Relaxed crystal structures

MgZn5O6 (C2/m), relaxed in r2SCAN:
{"group": "C2/m", "cell": {"a": 5.216, "b": 9.031, "c": 5.215, "beta": 109.51}, "sites": [["Mg", "2a", 0, 0, 0], ["Zn", "4g", 0, 0.3337, 0], ["Zn", "4h", 0, 0.168, 0.5], ["Zn", "2d", 0, 0.5, 0.5], ["O", "4i", 0.2476, 0, 0.7528], ["O", "8j", 0.2524, 0.3349, 0.7515]]}
